Relaxed structures from a DFT study of Pd on W's site at the 1/2⟨111⟩ 71° mixed dislocation in W (Im-3m)

They can include metastable forms and reference structures, such as a clean host or a free molecule. Learned potentials proposed many of the starting structures, and made any amorphous part.

The defect in the dipole's cell (PdW608), relaxed in PBEsol with the first 414 atoms held:
609
Lattice="37.532 0 -0.4553 1.2473 31.2353 0.4388 0 0 8.1959" pbc="T T T"
W 36.922 8.81 -0.157
W 33.022 10.916 -0.154
W 36.726 13.341 -0.213
W 25.342 1.913 -0.13
W 33.29 2.059 -0.055
W 29.279 4.149 -0.1
W 21.42 4.219 -0.142
W 37.208 4.397 -0.07
W 25.363 6.362 -0.116
W 33.159 6.452 -0.11
W 17.566 6.561 -0.118
W 29.231 8.595 -0.12
W 21.526 8.669 -0.101
W 25.385 10.83 -0.106
W 17.797 11.057 -0.054
W 21.614 13.177 -0.065
W 37.399 0.061 0.01
W 13.908 8.953 -0.039
W 6.756 9.249 0.12
W 10.371 11.446 0.058
W 6.653 13.708 0.131
W 2.994 11.273 0.212
W 22.564 31.059 0.244
W 3.523 6.744 0.343
W 3.838 2.419 0.469
W 7.911 0.322 0.568
W 7.907 4.784 0.565
W 15.943 0.062 0.672
W 20.04 2.066 0.737
W 11.978 2.424 0.666
W 35.546 11.012 0.735
W 27.98 1.911 0.811
W 24.043 4.155 0.781
W 31.907 4.207 0.823
W 16.131 4.413 0.751
W 27.957 6.356 0.797
W 20.171 6.474 0.792
W 35.771 6.537 0.798
W 12.288 6.76 0.789
W 24.091 8.611 0.802
W 31.803 8.641 0.783
W 16.423 8.842 0.838
W 27.934 10.818 0.79
W 20.313 10.959 0.836
W 35.968 2.169 0.872
W 12.826 11.303 0.92
W 16.62 13.393 0.892
W 16.709 17.959 0.935
W 9.076 9.259 1.008
W 9.16 13.718 0.997
W 12.926 15.843 0.955
W 9.161 18.182 1.005
W 5.337 20.39 1.029
W 12.977 20.359 0.983
W 16.852 22.491 0.982
W 9.16 22.655 1.008
W 13.052 24.835 1.013
W 5.264 24.85 1.003
W 17.036 26.93 1.043
W 9.16 27.111 1.008
W 5.193 29.272 0.968
W 13.122 29.267 1.047
W 5.451 11.428 1.072
W 1.678 13.475 1.123
W 5.385 15.907 1.051
W 1.912 8.925 1.174
W 2.36 4.516 1.311
W 6.277 6.861 1.318
W 2.561 0.18 1.399
W 6.558 2.53 1.437
W 10.575 0.283 1.526
W 14.682 2.297 1.61
W 10.719 4.663 1.593
W 22.698 1.971 1.667
W 30.627 1.967 1.747
W 26.66 4.128 1.707
W 18.784 4.309 1.671
W 34.549 4.293 1.742
W 22.768 6.404 1.702
W 30.556 6.389 1.712
W 14.949 6.658 1.708
W 26.66 8.584 1.707
W 18.968 8.748 1.732
W 34.368 8.715 1.682
W 30.483 10.849 1.685
W 22.843 10.88 1.731
W 11.452 9.096 1.848
W 15.3 11.17 1.795
W 19.111 13.28 1.779
W 15.421 15.735 1.838
W 7.911 11.514 1.931
W 11.654 13.638 1.864
W 7.902 15.95 1.929
W 11.69 18.141 1.892
W 15.507 20.279 1.878
W 7.886 20.421 1.924
W 4.017 22.598 1.932
W 11.729 22.629 1.912
W 15.649 24.765 1.923
W 7.863 24.883 1.917
W 3.912 27.032 1.891
W 11.777 27.084 1.933
W 7.839 29.327 1.903
W 4.376 9.074 2.019
W 4.16 13.613 1.998
W 4.102 18.114 1.963
W 15.78 29.173 1.978
W 19.877 31.177 2.043
W 0.517 11.131 2.072
W 0.861 6.637 2.158
W 35.952 31.177 2.249
W 5.245 0.282 2.342
W 1.129 2.289 2.257
W 5.096 4.655 2.27
W 9.261 2.533 2.429
W 13.256 0.18 2.469
W 17.369 2.176 2.541
W 9.531 6.867 2.54
W 36.726 13.341 2.519
W 25.342 1.913 2.602
W 29.279 4.149 2.632
W 21.42 4.219 2.59
W 13.451 4.529 2.555
W 25.363 6.362 2.616
W 33.159 6.452 2.622
W 17.566 6.561 2.614
W 29.231 8.595 2.612
W 21.526 8.669 2.631
W 36.922 8.81 2.575
W 25.385 10.83 2.626
W 33.022 10.916 2.578
W 37.399 0.061 2.742
W 33.29 2.059 2.677
W 37.208 4.397 2.662
W 13.908 8.953 2.693
W 17.797 11.057 2.678
W 21.614 13.177 2.667
W 14.137 13.515 2.74
W 17.91 15.619 2.723
W 10.371 11.446 2.79
W 10.42 15.925 2.807
W 14.206 18.062 2.78
W 6.628 18.173 2.849
W 18.023 20.182 2.768
W 10.435 20.409 2.82
W 6.588 22.644 2.835
W 14.294 22.57 2.815
W 18.254 24.677 2.832
W 2.66 24.786 2.824
W 10.456 24.877 2.831
W 6.541 27.09 2.815
W 2.529 29.18 2.769
W 10.478 29.326 2.844
W 6.756 9.249 2.852
W 2.994 11.273 2.944
W 6.653 13.708 2.863
W 2.88 15.809 2.904
W 2.798 20.323 2.869
W 14.401 27.02 2.856
W 18.451 29.062 2.905
W 22.564 31.059 2.976
W 3.523 6.744 3.075
W 3.838 2.419 3.201
W 7.911 0.322 3.3
W 7.907 4.784 3.297
W 15.943 0.062 3.404
W 11.978 2.424 3.398
W 27.98 1.911 3.543
W 20.04 2.066 3.469
W 24.043 4.155 3.513
W 16.131 4.413 3.483
W 27.957 6.356 3.529
W 20.171 6.474 3.524
W 35.771 6.537 3.53
W 12.288 6.76 3.521
W 24.091 8.611 3.534
W 31.803 8.641 3.515
W 27.934 10.818 3.522
W 35.546 11.012 3.467
W 35.968 2.169 3.604
W 31.907 4.207 3.555
W 16.423 8.842 3.57
W 20.313 10.959 3.568
W 16.62 13.393 3.624
W 9.076 9.259 3.741
W 12.826 11.303 3.652
W 9.16 13.718 3.729
W 12.926 15.843 3.687
W 16.709 17.959 3.667
W 9.161 18.182 3.737
W 12.977 20.359 3.715
W 16.852 22.491 3.714
W 9.16 22.655 3.74
W 13.052 24.835 3.745
W 5.264 24.85 3.735
W 9.16 27.111 3.74
W 5.193 29.272 3.7
W 5.451 11.428 3.804
W 5.385 15.907 3.783
W 5.337 20.39 3.761
W 17.036 26.93 3.775
W 13.122 29.267 3.779
W 1.912 8.925 3.906
W 1.678 13.475 3.855
W 2.36 4.516 4.043
W 6.277 6.861 4.05
W 2.561 0.18 4.131
W 6.558 2.53 4.169
W 10.576 0.283 4.258
W 14.682 2.297 4.342
W 10.719 4.663 4.325
W 22.698 1.971 4.399
W 26.66 4.128 4.439
W 18.784 4.309 4.403
W 22.768 6.404 4.434
W 30.556 6.389 4.444
W 14.949 6.658 4.44
W 26.66 8.584 4.439
W 34.368 8.715 4.414
W 30.483 10.849 4.417
W 30.627 1.967 4.479
W 34.549 4.293 4.474
W 18.968 8.748 4.464
W 22.843 10.88 4.463
W 15.3 11.17 4.526
W 19.111 13.28 4.511
W 11.452 9.096 4.58
W 11.655 13.638 4.596
W 15.421 15.735 4.57
W 11.69 18.141 4.624
W 15.507 20.279 4.61
W 11.729 22.629 4.644
W 7.863 24.883 4.649
W 3.912 27.032 4.623
W 7.839 29.327 4.635
W 7.911 11.514 4.663
W 4.16 13.613 4.73
W 7.902 15.95 4.661
W 4.102 18.114 4.695
W 7.886 20.421 4.656
W 4.017 22.598 4.664
W 15.649 24.765 4.655
W 11.777 27.084 4.665
W 15.78 29.173 4.71
W 4.376 9.074 4.751
W 0.517 11.131 4.804
W 19.877 31.177 4.775
W 0.861 6.637 4.89
W 1.129 2.289 4.989
W 5.096 4.655 5.002
W 35.952 31.177 4.981
W 5.245 0.282 5.074
W 13.256 0.18 5.201
W 9.261 2.533 5.161
W 25.342 1.913 5.334
W 17.369 2.176 5.273
W 21.42 4.219 5.322
W 13.451 4.529 5.287
W 25.363 6.362 5.348
W 17.566 6.561 5.346
W 9.53 6.866 5.272
W 29.231 8.595 5.344
W 36.922 8.81 5.307
W 33.022 10.916 5.31
W 36.726 13.341 5.251
W 33.29 2.059 5.409
W 29.279 4.149 5.364
W 37.207 4.397 5.394
W 33.159 6.452 5.354
W 21.526 8.669 5.363
W 13.908 8.953 5.425
W 25.385 10.83 5.358
W 17.797 11.057 5.41
W 21.614 13.177 5.399
W 37.399 0.061 5.474
W 10.371 11.446 5.522
W 14.137 13.515 5.472
W 17.91 15.619 5.455
W 10.42 15.925 5.539
W 14.206 18.062 5.511
W 18.023 20.182 5.5
W 14.294 22.57 5.547
W 6.541 27.09 5.547
W 2.529 29.18 5.501
W 6.756 9.249 5.584
W 6.653 13.708 5.595
W 2.88 15.809 5.636
W 6.628 18.173 5.581
W 2.798 20.323 5.601
W 10.435 20.409 5.552
W 6.588 22.644 5.567
W 18.254 24.677 5.564
W 2.66 24.786 5.556
W 10.456 24.877 5.563
W 14.401 27.02 5.588
W 18.451 29.062 5.637
W 10.478 29.326 5.576
W 2.994 11.273 5.676
W 22.564 31.059 5.708
W 3.523 6.744 5.807
W 3.838 2.419 5.933
W 7.911 0.322 6.032
W 7.907 4.784 6.029
W 15.943 0.062 6.136
W 11.978 2.424 6.13
W 20.04 2.066 6.201
W 24.043 4.155 6.245
W 16.131 4.413 6.215
W 31.803 8.641 6.246
W 35.546 11.012 6.199
W 27.98 1.911 6.275
W 35.968 2.169 6.336
W 31.907 4.207 6.287
W 27.957 6.356 6.261
W 20.171 6.474 6.256
W 35.771 6.537 6.262
W 12.288 6.76 6.253
W 24.091 8.611 6.266
W 16.423 8.842 6.302
W 27.934 10.818 6.254
W 20.313 10.959 6.3
W 12.826 11.303 6.384
W 16.62 13.393 6.356
W 12.926 15.843 6.419
W 16.709 17.959 6.399
W 12.977 20.359 6.447
W 16.852 22.491 6.446
W 5.193 29.272 6.432
W 9.076 9.26 6.472
W 5.451 11.428 6.536
W 9.16 13.718 6.46
W 5.385 15.907 6.515
W 9.161 18.182 6.469
W 5.337 20.39 6.493
W 9.16 22.655 6.472
W 13.052 24.835 6.477
W 5.264 24.85 6.467
W 17.036 26.93 6.507
W 9.16 27.111 6.472
W 13.122 29.267 6.511
W 1.912 8.925 6.638
W 1.678 13.475 6.587
W 2.36 4.516 6.775
W 6.277 6.861 6.782
W 2.561 0.18 6.863
W 6.558 2.53 6.901
W 10.575 0.283 6.99
W 22.698 1.971 7.132
W 14.682 2.297 7.074
W 18.784 4.309 7.135
W 10.719 4.663 7.057
W 34.368 8.715 7.146
W 30.483 10.849 7.149
W 30.627 1.967 7.211
W 26.66 4.128 7.171
W 34.549 4.293 7.206
W 22.768 6.404 7.166
W 30.556 6.389 7.176
W 14.949 6.658 7.172
W 26.66 8.584 7.171
W 18.968 8.748 7.196
W 22.843 10.88 7.195
W 19.111 13.28 7.243
W 11.452 9.096 7.312
W 15.3 11.17 7.259
W 11.654 13.638 7.328
W 15.421 15.735 7.302
W 15.507 20.279 7.342
W 7.911 11.514 7.395
W 7.902 15.95 7.393
W 4.102 18.114 7.427
W 11.69 18.141 7.356
W 7.886 20.421 7.388
W 4.017 22.598 7.396
W 11.729 22.629 7.376
W 15.649 24.765 7.387
W 7.863 24.883 7.381
W 3.912 27.032 7.355
W 11.777 27.084 7.397
W 15.78 29.173 7.442
W 7.839 29.327 7.367
W 4.376 9.074 7.483
W 0.517 11.131 7.536
W 4.16 13.613 7.462
W 19.877 31.177 7.507
W 0.861 6.637 7.622
W 1.129 2.289 7.721
W 5.096 4.655 7.734
W 35.952 31.177 7.713
W 5.245 0.282 7.806
W 13.256 0.18 7.933
W 9.261 2.532 7.893
W 17.369 2.176 8.005
W 13.451 4.529 8.019
W 9.531 6.866 8.004
W 14.137 13.515 8.204
W 17.91 15.619 8.187
W 14.206 18.062 8.244
W 18.023 20.182 8.232
W 2.529 29.18 8.234
W 10.42 15.925 8.271
W 6.628 18.173 8.313
W 2.798 20.323 8.333
W 10.435 20.409 8.284
W 6.588 22.644 8.299
W 14.294 22.57 8.279
W 18.254 24.677 8.296
W 2.66 24.786 8.288
W 10.456 24.877 8.295
W 14.401 27.02 8.32
W 6.541 27.09 8.279
W 10.478 29.326 8.308
W 2.88 15.809 8.368
W 18.451 29.062 8.369
W 29.191 13.067 -0.134
W 26.24 24.38 0.159
W 22.365 26.712 0.156
W 26.555 28.707 0.276
W 30.696 26.557 0.425
W 30.572 30.954 0.368
W 34.684 28.945 0.456
W 35.304 20.105 0.649
W 34.951 24.601 0.559
W 35.433 15.553 0.691
W 31.663 17.623 0.726
W 31.473 22.162 0.744
W 24.13 13.1 0.822
W 31.717 13.124 0.752
W 27.919 15.29 0.788
W 24.172 17.612 0.848
W 27.918 19.715 0.792
W 20.401 15.506 0.876
W 20.526 20.071 0.919
W 24.39 22.152 0.866
W 1.45 22.524 1.034
W 20.87 24.58 1.004
W 1.268 26.945 0.973
W 1.591 18.018 1.08
W 25.09 26.582 1.113
W 21.136 28.943 1.103
W 25.244 30.958 1.186
W 29.493 24.323 1.342
W 29.256 28.703 1.266
W 33.257 31.057 1.314
W 33.443 26.712 1.399
W 37.38 29.069 1.387
W 37.808 20.226 1.528
W 37.578 24.701 1.463
W 34.229 13.221 1.637
W 37.921 15.684 1.57
W 34.143 17.76 1.598
W 30.373 19.814 1.637
W 33.914 22.309 1.554
W 26.658 13.058 1.711
W 30.436 15.331 1.667
W 26.663 17.521 1.721
W 26.792 21.991 1.668
W 22.895 15.399 1.759
W 19.203 17.848 1.821
W 23.007 19.943 1.793
W 19.401 22.396 1.876
W 23.525 24.479 1.922
W 19.688 26.826 1.962
W 23.84 28.817 2.045
W 27.904 26.447 2.124
W 27.908 30.915 2.141
W 31.974 28.814 2.238
W 36.137 26.839 2.33
W 36.428 22.428 2.423
W 32.279 24.493 2.376
W 32.941 15.427 2.545
W 36.627 17.896 2.476
W 32.831 19.957 2.517
W 29.191 13.066 2.598
W 25.401 15.317 2.642
W 29.17 17.53 2.588
W 29.096 21.974 2.613
W 21.689 17.729 2.706
W 25.463 19.805 2.651
W 21.919 22.287 2.753
W 26.281 24.37 2.887
W 22.366 26.711 2.889
W 26.556 28.707 3.007
W 30.573 30.955 3.1
W 30.703 26.57 3.154
W 34.685 28.944 3.187
W 34.951 24.599 3.292
W 35.434 15.553 3.423
W 35.305 20.107 3.382
W 31.717 13.124 3.485
W 27.918 15.289 3.52
W 31.659 17.63 3.455
W 27.919 19.731 3.521
W 31.447 22.15 3.46
W 24.131 13.101 3.554
W 20.401 15.506 3.608
W 24.172 17.607 3.582
W 24.391 22.151 3.59
W 20.526 20.071 3.651
W 20.871 24.581 3.736
W 1.268 26.945 3.705
W 1.591 18.018 3.813
W 1.451 22.524 3.766
W 25.1 26.575 3.841
W 21.136 28.943 3.834
W 25.244 30.958 3.918
W 29.258 28.706 3.999
W 33.256 31.055 4.047
W 29.499 24.387 4.075
W 33.447 26.714 4.135
W 37.38 29.068 4.119
W 37.576 24.701 4.195
W 37.921 15.684 4.302
W 34.142 17.758 4.33
W 37.806 20.226 4.26
W 33.9 22.31 4.291
W 26.659 13.058 4.442
W 34.229 13.22 4.369
W 30.438 15.329 4.398
W 30.373 19.808 4.387
W 26.769 21.974 4.42
W 22.895 15.399 4.491
W 26.666 17.531 4.453
W 23.005 19.945 4.526
W 19.203 17.848 4.554
W 19.401 22.396 4.608
W 23.534 24.477 4.652
W 19.689 26.826 4.694
W 23.839 28.817 4.776
W 27.899 26.465 4.857
W 27.908 30.916 4.873
W 31.973 28.81 4.97
W 32.28 24.487 5.104
W 36.137 26.838 5.063
W 36.626 17.896 5.208
W 32.827 19.963 5.247
W 36.431 22.428 5.154
W 29.191 13.066 5.33
W 32.941 15.427 5.276
W 29.165 17.533 5.321
W 29.071 22.007 5.348
W 25.402 15.317 5.373
W 21.688 17.729 5.437
W 25.459 19.804 5.388
W 21.925 22.29 5.483
W 26.305 24.374 5.622
W 22.367 26.711 5.619
W 26.554 28.709 5.739
W 30.574 30.955 5.832
W 30.712 26.572 5.897
W 34.685 28.945 5.92
W 34.948 24.599 6.024
W 35.303 20.105 6.113
W 31.718 13.123 6.216
W 35.434 15.552 6.155
W 31.663 17.619 6.187
W 31.426 22.154 6.213
W 24.13 13.1 6.287
W 27.918 15.29 6.251
W 20.401 15.506 6.34
W 24.171 17.608 6.314
W 27.922 19.736 6.262
W 24.393 22.155 6.334
W 20.525 20.072 6.382
W 1.268 26.945 6.437
W 1.591 18.018 6.545
W 1.451 22.524 6.498
W 20.87 24.581 6.468
W 25.096 26.58 6.571
W 21.136 28.943 6.566
W 25.244 30.958 6.65
W 29.256 28.706 6.731
W 29.44 24.384 6.773
W 33.255 31.054 6.778
W 37.577 24.701 6.927
W 33.444 26.711 6.867
W 37.381 29.069 6.851
W 37.921 15.684 7.034
W 37.806 20.226 6.991
W 33.909 22.309 7.016
W 34.229 13.221 7.101
W 30.435 15.331 7.13
W 34.142 17.763 7.063
W 30.377 19.806 7.111
W 26.659 13.058 7.174
W 22.896 15.4 7.223
W 26.662 17.525 7.182
W 26.766 22.006 7.151
W 19.203 17.848 7.285
W 23.006 19.943 7.258
W 19.403 22.396 7.34
W 23.522 24.483 7.381
W 19.688 26.826 7.426
W 23.839 28.817 7.508
W 27.89 26.453 7.594
W 27.908 30.917 7.605
W 31.975 28.814 7.705
W 32.27 24.475 7.839
W 36.137 26.839 7.794
W 36.628 17.896 7.94
W 36.429 22.428 7.886
W 32.941 15.427 8.008
W 32.827 19.963 7.98
W 25.402 15.318 8.106
W 29.17 17.527 8.051
W 25.469 19.813 8.114
Pd 29.092 22.013 8.094
W 21.688 17.729 8.169
W 21.922 22.288 8.217
